Relaxed structures: amorphous B66Mg19Al15 oxide

A learned potential made each cell by melting and quenching, and DFT then relaxed it at 0 K.

A cell of the glass, with its volume free (Al6B28Mg8O59), relaxed in r2SCAN+rVV10:
101
Lattice="10.5741 0 0 0 10.5741 0 0 0 10.5741" pbc="T T T"
O 10.225 0.176 0.029
O 1.965 10.058 0.16
Mg 3.829 10.109 0.302
O 3.7 5.508 0.468
B 9.96 3.469 0.793
O 7.817 10.56 0.84
O 0.73 3.523 1.141
O 1.204 7.156 1.059
Al 4.8 2.008 1.302
Al 6.001 7.719 1.288
B 3.359 4.63 1.397
O 4.369 8.406 1.413
O 9.034 2.757 1.461
O 3.999 3.45 1.644
Mg 7.326 3.776 1.662
Mg 9.737 0.985 1.809
O 6.294 6.07 1.846
B 7.876 9.742 1.948
O 4.183 0.524 2.087
B 1.04 4.386 2.168
O 7.102 8.691 2.171
O 6.32 2.141 2.264
O 2.266 4.91 2.308
B 1.457 7.298 2.4
B 3.727 8.474 2.638
O 0.736 1.02 2.87
O 2.576 7.834 2.931
O 8.861 10.079 2.893
O 10.537 4.766 2.971
B 6.432 5.721 3.181
B 4.667 10.535 3.235
O 0.421 7.085 3.289
B 6.46 1.59 3.489
O 6.985 4.537 3.516
B 10.284 5.956 3.577
O 4.271 9.286 3.612
B 1.636 0.88 3.723
O 5.666 0.585 3.977
O 5.947 6.607 4.132
O 7.488 2.026 4.349
O 9.236 6.07 4.45
Al 9.086 9.484 4.534
O 2.524 0.777 4.605
O 0.193 9.471 5.034
B 5.826 6.253 5.442
O 8.362 8.124 5.42
B 7.888 1.373 5.511
Mg 7.092 3.841 5.475
B 9.052 6.923 5.522
O 8.175 0.053 5.55
O 1.485 4.891 5.853
O 4.586 6.195 5.984
O 3.003 3.056 6.053
O 5.409 3.218 6.146
O 6.913 5.794 6.191
B 0.602 9.44 6.295
B 2.57 4.319 6.386
Mg 2.313 1.111 6.5
B 4.306 2.643 6.514
O 7.993 2.181 6.604
O 9.731 6.643 6.671
O 1.947 9.378 6.707
Mg 7.406 9.458 7
O 0.496 1.161 7.113
Al 0.673 5.803 7.066
B 4.418 5.623 7.23
O 4.105 1.524 7.352
B 2.315 8.21 7.397
O 10.201 9.536 7.354
O 3.268 4.931 7.453
B 10.146 0.385 7.597
B 6.889 5.688 7.715
O 1.377 7.291 7.671
O 3.622 7.994 7.725
O 5.959 8.388 7.84
O 6.68 0.568 7.854
B 7.743 1.566 7.928
O 7.47 4.431 8.03
O 5.431 5.666 8.161
B 4.664 8.739 8.177
O 8.996 0.722 8.336
O 7.616 6.775 8.341
O 0.276 4.713 8.357
Mg 9.576 7.739 8.386
Al 5.123 0.873 8.646
B 6.919 7.865 8.963
O 8.021 8.922 9.037
O 4.434 9.824 8.956
O 7.52 2.357 9.069
B 7.263 3.7 9.182
B 10.292 5.049 9.5
O 10.275 6.426 9.865
Al 8.614 10.384 9.88
O 0.184 8.599 10.021
O 6.195 7.533 10.139
Mg 5.376 5.565 10.183
O 4.827 1.352 10.279
O 6.727 4.166 10.349
O 9.564 4.22 10.296
B 0.714 9.867 10.487
B 0.432 7.363 10.569

A cell of the glass, with its volume free (Al6B28Mg8O59), relaxed in r2SCAN+rVV10:
101
Lattice="10.5206 0 0 0 10.5206 0 0 0 10.5206" pbc="T T T"
O 1.41 0.11 0.041
O 9.313 2.105 0.008
Al 10.316 0.734 0.434
B 8.045 9.846 0.513
B 6.381 5.521 0.711
B 1.046 6.001 0.787
B 2.607 8.007 0.916
O 6.753 6.727 1.146
O 3.873 1.66 1.238
Mg 3.913 3.648 1.369
O 1.803 7.008 1.352
O 5.658 4.635 1.484
O 0.421 5.08 1.534
Mg 2.22 0.514 1.783
O 2.897 8.993 1.862
O 7.982 9.996 1.852
O 0.361 1.254 2.075
B 4.707 1.119 2.211
O 5.974 1.429 2.454
O 5.225 8.684 2.476
B 4.106 9.354 2.481
O 2.319 4.133 2.62
Al 6.429 7.487 2.666
B 10.081 2.198 2.776
B 0.852 4.486 2.777
Al 7.514 0.766 2.927
O 3.966 0.144 2.966
O 8.788 1.927 3.058
O 0.081 3.387 3.184
Al 5.997 4.615 3.228
O 7.859 5.14 3.176
O 4.426 3.741 3.456
O 7.834 7.886 3.622
B 3.168 4.157 3.715
O 5.574 6.297 3.798
O 0.753 5.571 3.892
B 8.378 9.113 3.938
Mg 9.364 6.469 4.215
O 9.759 8.991 4.178
B 8.035 4.419 4.312
O 6.904 3.539 4.428
O 7.69 10.235 4.357
O 3.639 7.405 4.5
B 1.729 5.629 4.849
O 2.752 4.708 4.9
B 4.819 6.835 4.853
O 8.873 4.765 5.28
B 2.623 7.723 5.389
B 6.268 2.997 5.583
B 9.792 8.807 5.576
O 1.786 6.691 5.741
O 2.898 0.754 5.796
O 2.409 8.991 5.763
O 9.899 7.47 5.931
B 3.435 9.966 5.88
O 6.578 1.78 5.979
O 5.314 6.826 6.106
O 4.693 9.714 6.149
Mg 8.181 0.693 6.198
O 5.428 3.9 6.153
O 9.489 9.77 6.435
O 1.271 2.052 6.925
O 9.424 2.171 6.902
B 2.327 1.164 6.961
Mg 9.227 4.118 7.033
Mg 5.379 0.711 7.135
B 4.608 3.619 7.238
B 0.039 1.621 7.412
B 5.17 7.302 7.384
O 4.318 2.377 7.604
Al 10.354 7.258 7.64
O 4.222 4.747 7.941
O 0.014 5.47 7.854
O 7.658 5.556 7.854
O 7.346 10.5 8.017
O 2.647 0.483 8.147
B 7.554 6.969 8.059
O 3.987 7.502 8.056
O 6.336 7.556 8.071
O 8.701 7.625 8.32
O 10.513 0.655 8.4
O 0.658 8.567 8.402
Mg 9.121 9.636 8.421
Al 1.358 10.072 8.891
O 8.406 3.722 9.002
B 7.547 4.793 9.003
O 5.307 0.446 9.112
B 0.377 5.051 9.111
B 6.528 10.404 9.136
B 3.849 4.718 9.257
B 3.641 7.202 9.343
Mg 3.859 1.674 9.438
O 0.172 3.754 9.516
B 9.464 3.152 9.758
O 0.895 6.009 9.933
O 3.762 5.955 9.904
O 3.585 3.613 9.977
O 6.681 5.087 9.96
O 3.123 8.181 10.173
O 6.916 9.719 10.286
O 9.285 9.902 10.43

A cell of the glass, with its volume free (Al7B27Mg8O59), relaxed in r2SCAN+rVV10:
101
Lattice="10.5067 0 0 0 10.5067 0 0 0 10.5067" pbc="T T T"
B 5.273 2.863 0.016
O 0.982 1.912 0.145
O 5.612 0.001 0.179
O 8.589 8.675 0.308
O 10.255 6.312 0.421
O 3.065 8.804 0.361
B 0.26 5.111 0.711
O 2.748 0.58 0.923
O 6.36 5.503 0.945
B 1.838 1.66 1.129
B 2.371 9.788 1.113
Al 9.223 7.429 1.228
Al 3.713 7.183 1.25
O 5.11 2.648 1.368
O 1.132 4.886 1.777
O 3.489 5.491 1.79
Mg 4.842 0.758 1.897
O 1.446 9.434 2.031
O 2.039 7.171 2.134
B 6.879 5.936 2.167
O 1.891 2.306 2.333
O 8.005 6.675 2.305
B 1.06 8.119 2.299
Mg 4.818 4.222 2.449
B 2.179 5.67 2.382
O 4.624 8.057 2.422
O 10.3 7.838 2.646
O 6.153 5.492 3.24
B 5.413 8.648 3.283
O 5.665 10.016 3.286
O 3.577 1.041 3.487
O 9.512 2.562 3.539
Mg 0.855 3.731 3.479
B 2.479 1.801 3.568
O 7.821 0.841 3.758
O 9.73 4.832 3.833
O 2.183 5.323 3.817
B 9.06 1.281 3.854
B 8.966 3.759 4.041
Mg 9.198 6.772 4.081
O 10.1 0.449 4.304
O 6.177 8.072 4.309
O 4.046 4.016 4.448
Al 7.16 9.807 4.414
B 3.439 5.286 4.456
O 1.779 2.248 4.631
O 8.735 8.952 4.571
O 7.798 3.693 4.743
B 9.885 9.648 4.698
Al 5.916 6.356 4.826
O 4.114 6.348 4.934
Mg 4.511 0.341 5.055
O 7.782 6.098 5.37
O 0.506 9.243 5.404
B 7.395 4.762 5.49
O 10.378 6.961 5.642
O 5.441 1.94 5.74
Mg 1.03 0.991 5.94
O 6.36 10.344 5.888
Al 4.86 3.541 5.994
O 6.099 4.797 5.984
B 0.565 8.002 6.047
B 6.48 1.178 6.296
O 3.15 0.012 6.354
O 9.953 1.89 6.812
O 9.22 4.197 6.984
O 7.397 1.655 7.1
B 10.13 3.238 7.101
Mg 9.405 6.066 7.094
O 1.345 8.013 7.192
O 4.078 3.654 7.506
B 2.689 10.189 7.542
O 0.949 3.484 7.576
O 1.376 0.185 7.784
O 0.845 5.832 7.952
Al 8.754 1.291 8.135
B 1.512 7.027 8.138
B 1.432 4.581 8.187
O 8.539 7.399 8.229
O 9.658 10.088 8.359
B 7.244 7.245 8.639
O 3.273 9.448 8.578
B 0.496 10.04 8.633
O 6.613 8.464 8.742
B 3.739 3.967 8.76
O 2.51 4.55 9.008
O 6.718 6.088 9.177
O 2.265 7.321 9.216
Al 8.287 9.17 9.213
O 7.572 0.334 9.31
O 9.486 2.168 9.44
B 2.347 8.722 9.501
Mg 4.982 8.969 9.649
O 1.046 9.322 9.655
O 6.174 2.141 9.794
O 4.5 3.815 9.904
B 6.465 0.805 9.965
B 10.416 2.712 10.194
B 5.958 6.204 10.317
O 4.897 7.066 10.403
O 10.36 4.046 10.47

A cell of the glass, with its volume free (Al6B28Mg8O59), relaxed in r2SCAN+rVV10:
101
Lattice="10.373 0 0 0 10.373 0 0 0 10.373" pbc="T T T"
O 10.29 7.65 0.006
O 9.817 3.155 0.19
O 1.46 1.023 0.303
O 9.223 9.761 0.298
O 2.605 3.506 0.584
O 0.311 5.3 0.644
O 4.987 7.366 0.563
B 5.317 6.054 0.817
B 0.086 4.018 1.025
Al 0.577 6.825 1.568
B 8.88 9.95 1.584
O 2.099 7.711 1.656
O 5.012 5.632 2.118
O 7.672 9.593 2.1
Mg 1.247 1.247 2.292
O 0.38 3.516 2.299
O 9.837 0.179 2.41
B 2.671 8.542 2.572
O 2.501 9.915 2.557
O 9.745 7.43 2.667
O 5.599 3.447 2.847
B 5.941 4.801 2.852
O 1.358 5.597 2.979
Mg 3.25 6.07 2.96
B 3.437 0.395 3.247
O 7.826 2.474 3.191
O 2.966 1.681 3.298
B 0.765 4.441 3.298
B 6.562 2.627 3.478
O 6.944 5.29 3.543
O 3.526 7.937 3.469
B 7.56 9.408 3.456
O 4.564 10.273 3.749
B 9.569 0.328 3.786
B 10.077 7.563 3.962
O 6.657 8.556 3.991
O 8.483 10.021 4.305
O 10.365 1.2 4.42
Mg 4.006 2.899 4.439
O 0.703 8.404 4.376
Al 4.901 8.632 4.39
Mg 9.133 2.813 4.549
O 0.34 4.058 4.545
O 5.898 2.028 4.597
O 3.785 4.96 4.564
Mg 7.192 6.763 4.721
O 9.313 6.871 4.903
O 5.174 6.857 5.123
B 4.399 5.814 5.431
B 6.585 1.634 5.728
B 1.054 8.614 5.747
O 2.086 2.877 5.872
B 0.878 3.768 5.891
O 7.774 2.241 5.977
O 4.692 9.131 6.109
O 1.758 9.749 6.101
Mg 1.063 1.16 6.34
B 9.308 7.22 6.309
O 1.742 7.432 6.377
O 1.512 4.977 6.548
O 9.912 8.607 6.476
O 6.118 0.672 6.569
O 10.183 3.072 6.577
O 4.634 3.2 6.629
O 7.89 7.22 6.629
B 5.081 10.211 6.816
Al 2.995 3.99 6.945
O 4.269 5.44 6.85
O 9.605 0.502 7.135
B 5.262 4.327 7.058
B 1.139 6.315 7.051
O 10.06 6.373 7.215
Mg 3.038 8.8 7.229
B 9.213 9.592 7.185
Al 8.903 2.105 7.304
O 6.431 4.576 7.591
B 7.632 7.875 7.839
O 8.149 9.157 7.949
O 4.285 10.352 7.95
O 1.644 1.271 8.42
O 1.642 6.328 8.493
O 2.872 3.744 8.713
O 7.056 7.211 8.834
O 8.361 2.511 8.856
Al 6.957 5.462 8.991
O 3.506 7.784 9.036
Mg 10.103 6.078 9.241
B 2.765 6.61 9.199
O 0.69 9.577 9.23
B 4.478 0.234 9.326
B 1.163 0.482 9.443
O 8.573 4.834 9.372
B 8.883 3.49 9.599
Al 2.621 2.146 9.758
O 4.18 1.395 9.86
B 2.873 4.366 9.976
B 4.503 8.202 10.014
O 3.149 5.703 10.142
B 10.191 8.973 10.121
O 4.842 9.502 10.065
O 5.952 5.226 10.366

A cell of the glass, with its volume free (Al6B28Mg8O59), relaxed in r2SCAN+rVV10:
101
Lattice="10.4053 0 0 0 10.4053 0 0 0 10.4053" pbc="T T T"
O 7.674 1.229 0.149
B 10.098 3.335 0.236
O 4.924 4.358 0.162
B 9.01 1.012 0.265
O 0.124 7.453 0.299
O 5.014 7.293 0.495
O 9.65 10.316 0.581
O 7.232 6.461 0.812
B 6.324 7.476 0.8
Al 6.066 1.072 0.945
Mg 9.129 6.097 0.904
B 4.635 3.291 1.055
O 2.214 6.839 1.233
O 6.758 8.781 1.19
Al 2.975 1.236 1.44
O 5.832 2.784 1.49
O 3.432 2.926 1.494
O 0.146 3.275 1.527
B 0.961 7.464 1.604
O 4.542 0.315 1.717
Mg 6.577 4.743 1.683
O 8.514 4.398 1.792
Al 3.868 7.095 1.822
O 1.058 8.788 2.089
O 7.173 0.267 2.429
B 9.568 3.78 2.354
B 7.231 9.225 2.397
O 0.025 6.609 2.475
O 4.74 5.737 2.608
O 2.111 0.422 2.72
O 4.033 8.575 2.699
B 4.489 9.819 2.801
B 1.716 9.575 2.971
O 7.284 2.349 3.511
O 7.574 8.507 3.466
B 7.465 0.991 3.612
O 9.777 3.649 3.707
B 4.851 4.977 3.711
O 6.095 4.33 3.771
B 10.062 6.629 3.79
O 5.007 10.29 3.981
O 2.499 6.568 4.079
O 8.987 5.845 4.179
B 6.428 3.068 4.305
O 1.949 8.997 4.267
B 9.259 4.574 4.552
O 7.857 0.41 4.731
O 3.899 4.729 4.666
B 2.631 5.332 4.692
B 1.722 7.575 4.714
O 0.308 7.272 4.819
Al 7.606 8.982 5.194
B 4.904 9.885 5.299
O 1.635 4.762 5.378
O 6.001 2.646 5.495
B 2.408 9.449 5.698
O 9.25 4.159 5.875
O 7.539 7.283 5.933
O 3.693 9.909 5.909
O 0.987 1.979 5.951
O 6.056 9.655 6.001
O 2.33 7.903 6.06
Al 0.628 3.63 6.2
O 9.035 9.156 6.265
Mg 6.918 1.075 6.402
B 6.693 6.4 6.407
O 1.389 10.082 6.377
O 5.335 6.703 6.599
B 1.285 0.969 6.773
O 7.087 5.084 6.762
Mg 9.789 7.467 6.983
Mg 5.455 3.716 7.063
B 8.44 4.741 7.119
B 2.272 7.392 7.366
B 8.953 9.761 7.498
O 8.44 0.594 7.642
B 4.568 6.429 7.684
O 9.314 5.712 7.766
O 0.676 3.958 7.927
O 6.271 2.143 8.014
O 1.128 7.108 7.957
O 3.457 7.142 8.036
O 1.507 1.246 8.13
O 8.635 3.717 8.114
O 4.05 2.718 8.197
O 4.887 5.306 8.427
B 9.878 4.487 8.486
O 9.384 8.919 8.522
B 5.078 1.967 8.737
Mg 8.017 2.058 8.795
Mg 2.244 2.998 8.907
B 1.757 0.504 9.308
O 1.529 9.607 9.467
O 2.799 4.818 9.552
B 4.135 4.839 9.553
Mg 1.669 6.384 9.751
O 5.049 1.251 9.872
O 9.686 2.174 10.046
O 10.078 4.57 9.961
Al 10.353 9.076 9.977
O 2.176 1.376 10.276

A cell of the glass, with its volume free (Al7B27Mg8O59), relaxed in r2SCAN+rVV10:
101
Lattice="10.426 0 0 0 10.426 0 0 0 10.426" pbc="T T T"
O 6.095 2.081 0.071
O 1.044 8.293 0.71
O 1.039 0.323 0.84
O 5.806 4.428 0.768
B 0.498 9.47 0.924
O 2.642 2.002 1.274
Mg 5.348 6.518 1.271
Mg 9.853 7.373 1.255
O 9.548 9.442 1.342
B 2.266 0.742 1.45
O 9.026 1.344 1.545
O 5.981 8.541 1.714
B 8.914 0.124 1.973
B 6.375 4.385 2.033
O 3.673 7.293 2.044
Al 4.273 9.016 2
O 2.954 10.228 2.179
O 7.041 3.308 2.524
O 10.296 5.893 2.643
O 6.268 5.563 2.687
O 2.204 5.606 2.795
B 2.643 6.922 2.832
O 8.534 7.332 2.78
B 0.962 5.066 2.888
Al 7.239 8.53 2.899
O 0.829 3.729 3.095
O 8.158 10.089 3.134
B 9.101 6.219 3.369
B 6.836 2.431 3.54
O 2.082 7.857 3.671
O 5.628 1.876 3.827
O 4.488 9.337 3.808
B 0.762 2.79 4.049
O 1.217 1.485 4.138
Mg 2.719 10.288 4.249
O 7.939 2.118 4.34
O 8.627 5.548 4.396
O 6.408 8.006 4.37
Mg 6.537 6.021 4.567
B 5.206 8.627 4.701
Al 8.294 0.464 4.804
O 3.562 3.741 4.752
B 3.958 4.954 4.773
O 4.429 6.103 4.763
B 1.541 7.989 4.938
Al 4.598 2.339 5.099
O 0.055 2.951 5.25
Mg 8.671 3.789 5.217
O 6.581 4.235 5.271
B 0.449 1.474 5.498
O 0.898 6.907 5.541
O 1.577 9.205 5.512
O 9.85 0.537 5.61
O 3.429 1.177 5.662
O 7.346 10.013 5.908
O 4.691 8.555 5.968
O 9.167 7.696 6.169
B 6.575 3.49 6.365
B 0.006 7.428 6.472
O 5.418 2.772 6.645
O 1.301 1.339 6.676
B 2.656 1.631 6.727
Al 7.807 8.608 6.741
O 7.734 3.377 7.102
O 6.504 7.394 7.068
B 5.333 8.145 7.082
Mg 0.49 10.043 7.29
O 3.755 5.023 7.583
O 0.5 7.887 7.709
O 3.131 2.339 7.764
Al 4.48 3.498 8.039
B 2.661 5.559 8.125
O 4.846 8.683 8.238
O 2.657 6.935 8.342
B 1.777 7.934 8.266
O 1.523 4.891 8.528
O 8.098 8.859 8.482
B 7.587 3.676 8.56
O 2.109 9.222 8.63
O 9.724 0.177 8.84
O 6.145 3.826 8.85
O 8.197 5.006 8.759
Mg 7.32 6.986 8.99
B 8.479 10.085 9.018
O 8.162 2.604 9.392
B 0.826 4.096 9.384
B 4.827 8.133 9.491
B 3.109 9.703 9.499
O 3.267 0.56 9.621
O 1.132 2.793 9.644
B 9.093 5.39 9.742
O 7.502 0.322 9.76
O 4.15 3.355 9.816
B 7.242 1.663 9.922
Al 2.827 2.205 9.945
O 5.571 7.09 9.86
O 10.175 4.616 10.075
B 5.574 3.391 10.211
Mg 9.997 1.645 10.264
O 8.794 6.575 10.306
O 3.914 8.825 10.314
